Relaxed structures from a DFT study of gaseous Ni(PF3); name: (trifluorophosphine)nickel

They can include metastable forms and fragments. An ion may have rearranged or come apart. Learned potentials proposed many of the starting structures.

The neutral form of Ni(PF3) (3 F, 1 Ni and 1 P atoms, singlet), relaxed in ωB97X-D3(BJ):
5
pbc="F F F"
Ni 2.02 -0.258 0.145
F -0.618 1.195 0.737
P 0.085 -0.011 0.006
F -0.898 -1.133 0.513
F -0.59 0.207 -1.4

The cation of Ni(PF3) (3 F, 1 Ni and 1 P atoms, charge +1, doublet), relaxed in ωB97X-D3(BJ):
5
pbc="F F F"
Ni 2.157 -0.276 0.137
F -0.608 1.205 0.766
P -0.05 0.006 -0.003
F -0.9 -1.156 0.516
F -0.599 0.221 -1.416

The anion of Ni(PF3) (3 F, 1 Ni and 1 P atoms, charge -1, doublet), relaxed in ωB97X-D3(BJ):
5
pbc="F F F"
Ni 0.32 -1.586 -1.302
F 1.125 0.388 0.984
P 0.022 -0.106 -0.087
F -1.173 -0.09 0.998
F -0.294 1.395 -0.593
